Relaxed structures from a DFT study of an adlayer of SiH3 on Si-terminated TiSi(210) (axes b < c < a)

They can include metastable forms and reference structures, such as a clean host or a free molecule. Learned potentials proposed many of the starting structures, and made any amorphous part.

A slab (H27Si41Ti32), relaxed in rev-vdW-DF2 with the first 36 atoms held:
100
Lattice="10.9641 0 0 -4.5495 8.8918 0 0 0 25" pbc="T T F"
Si -0.157 1.901 6
Si 4.657 3.206 6
Si -2.432 6.347 6
Si 2.382 7.652 6
Ti 2.087 3.151 6.142
Ti 6.984 4.295 6.142
Ti -0.188 7.597 6.142
Ti 4.709 8.741 6.142
Ti 1.447 0.019 6.636
Ti 6.344 1.162 6.636
Ti -0.828 4.465 6.636
Ti 4.069 5.608 6.636
Si 3.774 1.107 6.778
Si 8.588 2.413 6.778
Si 1.499 5.553 6.778
Si 6.313 6.859 6.778
Si 8.401 0.67 8.426
Si 2.251 1.975 8.426
Si 6.126 5.116 8.426
Si -0.024 6.421 8.426
Ti -0.319 1.92 8.568
Ti 4.578 3.064 8.568
Ti -2.594 6.366 8.568
Ti 2.303 7.51 8.568
Ti 7.73 3.234 9.062
Ti 1.663 4.377 9.062
Ti 5.455 7.68 9.062
Ti -0.612 8.823 9.062
Si 6.182 1.181 9.204
Si -0.907 4.322 9.204
Si 3.907 5.627 9.204
Si -3.182 8.768 9.204
Si -0.155 0.744 10.852
Si 3.72 3.885 10.852
Si -2.43 5.19 10.852
Si 1.445 8.331 10.852
Ti 8.229 0.696 11.021
Ti 5.961 5.134 11.027
Ti 2.161 1.82 11.062
Ti -0.106 6.261 11.063
Ti 5.324 1.988 11.546
Ti -0.751 3.145 11.538
Ti 3.045 6.44 11.463
Ti -3.02 7.59 11.486
Si 7.624 3.129 11.607
Si 1.522 4.32 11.649
Si 5.347 7.579 11.61
Si -0.757 8.8 11.622
Ti -0.236 0.605 13.397
Ti 3.598 3.877 13.44
Si 6.146 3.917 13.421
Ti -2.537 5.055 13.353
Si -0.955 7.168 13.437
Ti 1.312 8.284 13.4
Si 3.874 8.405 13.411
Si 1.328 2.707 13.546
Ti 2.923 0.783 13.83
Ti 7.851 1.92 13.759
Ti 0.736 5.314 13.815
Ti 5.64 6.392 13.794
Si 3.086 6.269 14.009
Si -3.15 7.663 14.067
Si 5.23 1.812 14.272
Si -0.911 3.12 14.436
H -0.333 0.768 15.233
H 1.193 8.483 15.193
Si -1.254 5.335 15.412
H 3.737 4.2 15.453
H 1.055 5.311 15.627
Si 7.194 5.38 15.642
H 5.639 6.293 15.624
H 2.511 0.482 15.71
H 8.037 1.843 15.714
Si 5.587 8.224 15.684
Si 1.277 6.982 15.752
Si 6.579 1.653 16.232
H 4.268 8.466 16.349
H 6.729 4.175 16.378
H 2.539 6.962 16.574
Si 3.403 3.615 16.812
H 7.611 6.298 16.765
H 0.205 7.25 16.777
H 6.579 8.124 16.803
H 6.587 0.325 16.902
Si 2.959 1.318 16.925
Si -0.856 2.869 16.898
H -1.071 5.562 16.871
H 10.124 1.412 17.23
H 6.467 2.629 17.349
H 2.282 4.428 17.36
H 4.128 0.588 17.497
H 8.87 3.422 17.531
H 0.323 3.493 17.567
H 4.614 3.902 17.635
H 1.787 1.077 17.824
H 5.22 6.449 18.447
H 6.874 4.821 19.194
H -3.641 7.208 19.424
Si 6.268 6.156 19.467
H 5.639 6.14 20.819

A slab (H27Si41Ti32), relaxed in rev-vdW-DF2 with the first 36 atoms held:
100
Lattice="10.9641 0 0 -4.5495 8.8918 0 0 0 25" pbc="T T F"
Si -0.157 1.901 6
Si 4.657 3.206 6
Si -2.432 6.347 6
Si 2.382 7.652 6
Ti 2.087 3.151 6.142
Ti 6.984 4.295 6.142
Ti -0.188 7.597 6.142
Ti 4.709 8.741 6.142
Ti 1.447 0.019 6.636
Ti 6.344 1.162 6.636
Ti -0.828 4.465 6.636
Ti 4.069 5.608 6.636
Si 3.774 1.107 6.778
Si 8.588 2.413 6.778
Si 1.499 5.553 6.778
Si 6.313 6.859 6.778
Si 8.401 0.67 8.426
Si 2.251 1.975 8.426
Si 6.126 5.116 8.426
Si -0.024 6.421 8.426
Ti -0.319 1.92 8.568
Ti 4.578 3.064 8.568
Ti -2.594 6.366 8.568
Ti 2.303 7.51 8.568
Ti 7.73 3.234 9.062
Ti 1.663 4.377 9.062
Ti 5.455 7.68 9.062
Ti -0.612 8.823 9.062
Si 6.182 1.181 9.204
Si -0.907 4.322 9.204
Si 3.907 5.627 9.204
Si -3.182 8.768 9.204
Si -0.155 0.744 10.852
Si 3.72 3.885 10.852
Si -2.43 5.19 10.852
Si 1.445 8.331 10.852
Ti 8.235 0.674 11.042
Ti 2.197 1.803 10.972
Ti 5.944 5.154 11.033
Ti -0.114 6.27 11.018
Ti 5.309 1.994 11.482
Ti -0.75 3.162 11.484
Ti -3.037 7.583 11.526
Si 7.628 3.116 11.592
Si 1.536 4.413 11.576
Ti 3.045 6.454 11.551
Si -0.766 8.803 11.63
Si 5.338 7.571 11.655
Si 1.226 2.642 13.12
Ti -0.233 0.556 13.423
Si 6.222 3.989 13.359
Ti -2.432 5.045 13.419
Si -0.926 7.123 13.362
Ti 1.283 8.387 13.406
Si 3.837 8.375 13.469
Ti 3.538 3.939 13.578
Ti 2.908 0.852 13.845
Ti 7.814 1.929 13.789
Ti 0.641 5.178 13.763
Ti 5.528 6.391 13.886
Si 5.234 1.958 14.033
Si -0.923 3.039 14.075
Si -3.129 7.558 14.276
Si 2.853 6.373 14.519
H -0.287 0.761 15.321
Si 1.967 2.831 15.289
H 8.347 5.01 15.315
H 1.252 8.215 15.282
H 3.424 3.716 15.444
H 7.473 2.567 15.489
Si 4.592 0.292 15.566
H 2.564 1.302 15.604
Si -1.033 4.964 15.628
H 0.545 5.367 15.609
Si 5.671 8.168 15.647
Si 5.04 4.639 15.746
H 5.833 6.085 15.668
Si 8.169 1.263 16.21
H 6.05 3.674 16.29
H -1.147 6.608 16.373
H 4.319 8.557 16.377
H 1.295 3.009 16.607
Si -2.568 7.316 16.575
Si 2.424 6.443 16.925
H 6.492 8.107 16.939
H 4.83 0.589 17.008
H -1.081 4.295 16.961
H 4.346 5.06 17.011
H 9.23 1.89 17.067
H 7.088 0.848 17.164
H 1.153 7.205 17.168
H 7.721 6.209 17.331
H 2.127 5.062 17.421
H -2.201 8.429 17.508
H 3.445 7.041 17.846
H 3.451 2.591 17.915
H 5.678 2.851 18.858
Si 4.231 2.706 19.182
H 3.753 3.896 19.94
H 4.018 1.47 19.988

A slab (H27Si41Ti32), relaxed in rev-vdW-DF2 with the first 36 atoms held:
100
Lattice="10.9641 0 0 -4.5495 8.8918 0 0 0 25" pbc="T T F"
Si -0.157 1.901 6
Si 4.657 3.206 6
Si -2.432 6.347 6
Si 2.382 7.652 6
Ti 2.087 3.151 6.142
Ti 6.984 4.295 6.142
Ti -0.188 7.597 6.142
Ti 4.709 8.741 6.142
Ti 1.447 0.019 6.636
Ti 6.344 1.162 6.636
Ti -0.828 4.465 6.636
Ti 4.069 5.608 6.636
Si 3.774 1.107 6.778
Si 8.588 2.413 6.778
Si 1.499 5.553 6.778
Si 6.313 6.859 6.778
Si 8.401 0.67 8.426
Si 2.251 1.975 8.426
Si 6.126 5.116 8.426
Si -0.024 6.421 8.426
Ti -0.319 1.92 8.568
Ti 4.578 3.064 8.568
Ti -2.594 6.366 8.568
Ti 2.303 7.51 8.568
Ti 7.73 3.234 9.062
Ti 1.663 4.377 9.062
Ti 5.455 7.68 9.062
Ti -0.612 8.823 9.062
Si 6.182 1.181 9.204
Si -0.907 4.322 9.204
Si 3.907 5.627 9.204
Si -3.182 8.768 9.204
Si -0.155 0.744 10.852
Si 3.72 3.885 10.852
Si -2.43 5.19 10.852
Si 1.445 8.331 10.852
Ti 8.235 0.683 11.025
Ti 2.201 1.802 10.972
Ti 5.951 5.148 11.035
Ti -0.118 6.27 11.026
Ti 5.31 1.993 11.481
Ti -0.747 3.161 11.491
Ti -3.036 7.583 11.518
Si 7.633 3.112 11.62
Si 1.532 4.406 11.576
Ti 3.04 6.453 11.565
Si 5.336 7.569 11.642
Si -0.766 8.802 11.63
Si 1.216 2.64 13.122
Ti -0.25 0.562 13.411
Si 6.242 3.993 13.403
Ti -2.41 5.045 13.424
Si -0.931 7.132 13.383
Ti 1.281 8.391 13.387
Si 3.826 8.367 13.445
Ti 3.528 3.932 13.539
Ti 2.931 0.866 13.849
Ti 0.628 5.169 13.764
Ti 5.539 6.382 13.846
Ti 7.853 1.92 13.862
Si 5.266 1.983 14.047
Si -0.917 3.055 14.125
Si -3.134 7.582 14.246
Si 2.85 6.364 14.486
H -0.355 0.806 15.278
Si 1.968 2.83 15.287
H 8.339 5.003 15.297
H 1.368 8.318 15.259
H 3.466 3.742 15.414
Si 4.656 0.321 15.57
H 2.61 1.303 15.613
H 0.54 5.453 15.581
Si 5.493 8.247 15.596
Si 4.978 4.71 15.728
Si -1.056 5.147 15.672
H 5.669 6.282 15.662
H 5.93 3.7 16.269
H -1.28 6.633 16.34
H 4.328 8.477 16.488
Si 8.11 2.056 16.558
H 1.331 3.022 16.618
Si -2.819 7.391 16.591
H 6.581 8.159 16.792
H -1.032 4.372 16.946
Si 2.365 6.452 16.894
H 4.888 0.593 17.016
H 4.29 5.168 16.983
H 1.069 7.186 17.072
H 9.483 1.825 17.152
H 7.717 3.376 17.167
H 7.249 1.059 17.303
H 7.615 6.197 17.324
H 2.078 5.066 17.375
H -2.22 8.4 17.523
H 3.592 2.615 17.828
H 3.334 7.079 17.845
H 5.514 3.406 19.086
Si 4.171 2.775 19.195
H 4.285 1.428 19.822
H 3.257 3.634 20

A slab (H27Si41Ti32), relaxed in rev-vdW-DF2 with the first 36 atoms held:
100
Lattice="10.9641 0 0 -4.5495 8.8918 0 0 0 25" pbc="T T F"
Si -0.157 1.901 6
Si 4.657 3.206 6
Si -2.432 6.347 6
Si 2.382 7.652 6
Ti 2.087 3.151 6.142
Ti 6.984 4.295 6.142
Ti -0.188 7.597 6.142
Ti 4.709 8.741 6.142
Ti 1.447 0.019 6.636
Ti 6.344 1.162 6.636
Ti -0.828 4.465 6.636
Ti 4.069 5.608 6.636
Si 3.774 1.107 6.778
Si 8.588 2.413 6.778
Si 1.499 5.553 6.778
Si 6.313 6.859 6.778
Si 8.401 0.67 8.426
Si 2.251 1.975 8.426
Si 6.126 5.116 8.426
Si -0.024 6.421 8.426
Ti -0.319 1.92 8.568
Ti 4.578 3.064 8.568
Ti -2.594 6.366 8.568
Ti 2.303 7.51 8.568
Ti 7.73 3.234 9.062
Ti 1.663 4.377 9.062
Ti 5.455 7.68 9.062
Ti -0.612 8.823 9.062
Si 6.182 1.181 9.204
Si -0.907 4.322 9.204
Si 3.907 5.627 9.204
Si -3.182 8.768 9.204
Si -0.155 0.744 10.852
Si 3.72 3.885 10.852
Si -2.43 5.19 10.852
Si 1.445 8.331 10.852
Ti 8.229 0.696 11.02
Ti 5.961 5.134 11.028
Ti 2.161 1.82 11.062
Ti -0.106 6.261 11.064
Ti 5.325 1.988 11.544
Ti -0.75 3.145 11.537
Ti 3.045 6.44 11.463
Ti -3.02 7.59 11.486
Si 7.625 3.129 11.606
Si 1.523 4.32 11.647
Si 5.347 7.58 11.61
Si -0.757 8.801 11.623
Ti -0.236 0.605 13.399
Ti 3.599 3.881 13.439
Si 6.148 3.919 13.423
Ti -2.534 5.055 13.354
Si -0.957 7.169 13.438
Ti 1.311 8.285 13.398
Si 3.873 8.405 13.407
Si 1.33 2.708 13.545
Ti 2.923 0.783 13.833
Ti 7.849 1.92 13.757
Ti 0.736 5.315 13.811
Ti 5.639 6.393 13.795
Si 3.084 6.271 14.012
Si -3.151 7.665 14.069
Si 5.228 1.813 14.265
Si -0.909 3.112 14.432
H -0.332 0.763 15.237
H 1.194 8.489 15.189
Si -1.249 5.318 15.414
H 3.775 4.198 15.457
H 1.041 5.315 15.624
Si 7.204 5.401 15.644
H 5.637 6.292 15.624
H 2.518 0.511 15.726
H 8.028 1.864 15.714
Si 1.26 6.989 15.747
Si 5.566 8.224 15.686
Si 6.569 1.663 16.227
H 4.241 8.479 16.334
H 6.752 4.206 16.404
H 2.51 6.966 16.587
Si 3.408 3.642 16.82
H 7.623 6.338 16.751
H 0.173 7.261 16.756
H 6.535 8.119 16.825
H 6.586 0.338 16.904
Si 2.978 1.341 16.941
Si -0.853 2.871 16.898
H -1.068 5.542 16.874
H 10.147 1.413 17.223
H 6.437 2.648 17.334
H 2.259 4.442 17.323
H 4.147 0.606 17.505
H 8.864 3.403 17.529
H 0.316 3.506 17.575
H 4.593 3.971 17.67
H 1.809 1.107 17.847
H -1.768 7.076 18.86
H 7.908 5.077 19.408
H 6.817 7.263 19.369
Si -2.887 6.533 19.685
H -2.558 6.72 21.128

A slab (H30Si42Ti32), relaxed in rev-vdW-DF2 with the first 36 atoms held:
104
Lattice="10.9641 0 0 -4.5495 8.8918 0 0 0 25" pbc="T T F"
Si -0.157 1.901 6
Si 4.657 3.206 6
Si -2.432 6.347 6
Si 2.382 7.652 6
Ti 2.087 3.151 6.142
Ti 6.984 4.295 6.142
Ti -0.188 7.597 6.142
Ti 4.709 8.741 6.142
Ti 1.447 0.019 6.636
Ti 6.344 1.162 6.636
Ti -0.828 4.465 6.636
Ti 4.069 5.608 6.636
Si 3.774 1.107 6.778
Si 8.588 2.413 6.778
Si 1.499 5.553 6.778
Si 6.313 6.859 6.778
Si 8.401 0.67 8.426
Si 2.251 1.975 8.426
Si 6.126 5.116 8.426
Si -0.024 6.421 8.426
Ti -0.319 1.92 8.568
Ti 4.578 3.064 8.568
Ti -2.594 6.366 8.568
Ti 2.303 7.51 8.568
Ti 7.73 3.234 9.062
Ti 1.663 4.377 9.062
Ti 5.455 7.68 9.062
Ti -0.612 8.823 9.062
Si 6.182 1.181 9.204
Si -0.907 4.322 9.204
Si 3.907 5.627 9.204
Si -3.182 8.768 9.204
Si -0.155 0.744 10.852
Si 3.72 3.885 10.852
Si -2.43 5.19 10.852
Si 1.445 8.331 10.852
Ti 8.231 0.673 10.999
Ti 2.177 1.83 11.012
Ti 5.956 5.119 10.999
Ti -0.098 6.276 11.012
Ti -0.73 3.14 11.474
Ti -3.005 7.585 11.474
Ti 5.327 2.003 11.552
Si 7.643 3.101 11.588
Ti 3.052 6.449 11.552
Si 5.369 7.547 11.588
Si 1.508 4.383 11.661
Si -0.766 8.829 11.661
Ti -0.196 0.563 13.338
Si 6.193 3.942 13.321
Ti -2.47 5.008 13.338
Si 3.918 8.388 13.321
Si 1.313 2.634 13.368
Ti 3.534 3.991 13.419
Si -0.962 7.08 13.368
Ti 1.259 8.437 13.419
Ti 7.806 1.903 13.79
Ti 5.531 6.348 13.79
Ti 2.892 0.698 13.98
Ti 0.617 5.144 13.98
Si -0.913 3.032 14.101
Si -3.187 7.478 14.1
Si 5.135 1.983 14.281
Si 2.86 6.429 14.281
H 7.116 0.295 14.539
H 4.842 4.741 14.539
H 1.701 1.075 15.504
H -0.573 5.521 15.503
H 7.994 2.372 15.675
H 5.72 6.817 15.675
Si 2.404 4.002 15.781
Si 0.128 8.448 15.781
Si 6.51 2.687 16.098
Si 4.236 7.133 16.098
H 6.459 4.157 16.359
H 4.186 8.604 16.358
Si 2.485 0.202 16.549
Si 0.211 4.648 16.549
H 2.057 2.778 16.578
H -0.219 7.224 16.578
H 5.39 0.355 16.832
H 3.118 4.801 16.831
H -0.688 3.538 16.979
H -2.965 7.984 16.978
H 6.478 1.978 17.413
H 4.204 6.426 17.413
H 2.708 1.08 17.745
H 0.435 5.527 17.745
H 9.707 1.496 17.917
H 7.433 5.946 17.913
H 4.587 3.654 18.635
H 2.311 8.096 18.635
H 8.255 3.877 18.868
H 5.978 8.319 18.872
Si 9.69 0.638 19.14
Si 7.417 5.088 19.136
Si 7.506 0.002 19.722
Si 5.234 4.452 19.721
H 6.668 1.211 19.988
H 4.396 5.66 19.988
H -0.651 1.403 20.264
H -2.923 5.853 20.259
H 5.275 3.621 20.962
H 2.996 8.063 20.963
